Relaxed structures: Sc2RhGeSi

Films of Sc2RhGeSi were cut with (001) or (010) faces. Each has the bulk's composition, and bare surfaces. Indices refer to the conventional cell of the ordered crystal (C2/m). The in-plane lattice was held at the bulk's, and all atoms relaxed.

Sc2RhGeSi (C2/m), relaxed in PBEsol:
{"group": "C2/m", "cell": {"a": 10.062, "b": 4.021, "c": 9.529, "beta": 118.19}, "sites": [["Ge", "4i", 0.026, 0.5, 0.378], ["Rh", "4i", 0.2276, 0.5, 0.8755], ["Sc", "4i", 0.0016, 0, 0.1722], ["Sc", "4i", 0.1804, 0, 0.6092], ["Si", "4i", 0.1376, 0.5, 0.0706]]}

The (001) surface of Sc2RhGeSi (C2/m), 8.4 Å film, relaxed in r2SCAN:
10
Lattice="4.0467 0 0 -2.0234 5.0619 0 0 0 19.5628" pbc="T T F"
Sc 0 1.075 6.545
Ge 2.023 2.986 6.503
Sc 0 3.783 8.26
Rh 2.023 1.613 8.741
Si 0 0.561 9.256
Si 2.023 3.441 10.307
Rh 0 2.389 10.822
Sc 2.023 0.219 11.302
Sc 2.023 2.926 13.018
Ge 0 1.016 13.06

The (001) surface of Sc2RhGeSi (C2/m), 8.4 Å film, relaxed in PBEsol:
10
Lattice="4.0216 0 0 -2.0108 5.0309 0 0 0 19.5628" pbc="T T F"
Ge 2.011 2.989 6.534
Sc 0 1.06 6.574
Sc 0 3.775 8.282
Rh 2.011 1.617 8.735
Si 0 0.553 9.249
Si 2.011 3.424 10.313
Rh 0 2.36 10.828
Sc 2.011 0.202 11.281
Ge 0 0.988 13.029
Sc 2.011 2.917 12.989

The (010) surface of Sc2RhGeSi (C2/m), 8.0 Å film, relaxed in r2SCAN:
40
Lattice="9.6189 0.0046 0 -4.7972 8.915 0 0 0 19.032" pbc="T T F"
Si -0.202 1.163 6.276
Si 5.024 7.757 6.276
Ge 3.583 0.14 6.517
Ge 1.239 8.779 6.517
Rh 7.242 2.059 6.633
Sc 5.658 4.445 6.583
Sc -0.837 4.474 6.583
Rh -2.42 6.861 6.633
Sc 2.145 2.661 6.699
Sc 2.677 6.259 6.699
Rh 0.004 2.403 8.371
Ge 3.697 4.2 8.442
Ge 1.125 4.719 8.442
Rh 4.817 6.517 8.371
Sc 7.96 0.039 8.524
Sc 4.983 1.626 8.543
Sc -0.162 7.293 8.543
Sc -3.139 8.88 8.524
Si 7.236 3.218 8.585
Si -2.414 5.702 8.585
Si -0.015 1.244 10.447
Si 4.837 7.675 10.447
Sc 2.237 2.836 10.489
Sc -0.74 4.423 10.508
Sc 5.562 4.497 10.508
Sc 2.585 6.084 10.489
Ge 3.523 0.262 10.59
Ge 1.298 8.658 10.59
Rh 7.216 2.059 10.661
Rh -2.394 6.86 10.661
Sc 5.075 1.801 12.333
Sc -0.254 7.118 12.333
Sc 1.562 0.017 12.449
Rh -0.022 2.403 12.399
Rh 4.843 6.516 12.399
Sc 3.26 8.903 12.449
Ge 3.637 4.322 12.515
Ge 1.184 4.598 12.515
Si 7.423 3.299 12.756
Si -2.601 5.62 12.756

The (010) surface of Sc2RhGeSi (C2/m), 8.0 Å film, relaxed in PBEsol:
40
Lattice="9.5291 0.0016 0 -4.7552 8.8672 0 0 0 19.032" pbc="T T F"
Si -0.176 1.171 6.297
Si 4.95 7.698 6.297
Ge 3.536 0.137 6.52
Ge 1.238 8.732 6.52
Rh 7.176 2.049 6.638
Sc 5.604 4.385 6.606
Sc -0.83 4.484 6.606
Rh -2.402 6.82 6.638
Sc 2.129 2.67 6.753
Sc 2.645 6.199 6.753
Rh -0.024 2.405 8.381
Rh 4.798 6.464 8.381
Sc 7.892 0.019 8.511
Sc 4.926 1.616 8.536
Ge 3.678 4.174 8.484
Ge 1.096 4.695 8.484
Sc -0.152 7.253 8.536
Sc -3.118 8.85 8.511
Si 7.158 3.201 8.6
Si -2.384 5.668 8.6
Si -0.006 1.234 10.433
Si 4.78 7.635 10.433
Ge 3.473 0.261 10.548
Sc 2.226 2.819 10.496
Sc -0.74 4.416 10.521
Sc 5.514 4.453 10.521
Sc 2.548 6.049 10.496
Ge 1.301 8.608 10.548
Rh 7.176 2.031 10.651
Rh -2.402 6.838 10.651
Sc 5.023 1.765 12.279
Sc -0.249 7.104 12.279
Sc 1.547 0.05 12.426
Rh -0.025 2.386 12.394
Rh 4.799 6.482 12.394
Sc 3.227 8.819 12.426
Ge 3.616 4.298 12.512
Ge 1.158 4.57 12.512
Si 7.328 3.264 12.735
Si -2.554 5.604 12.735
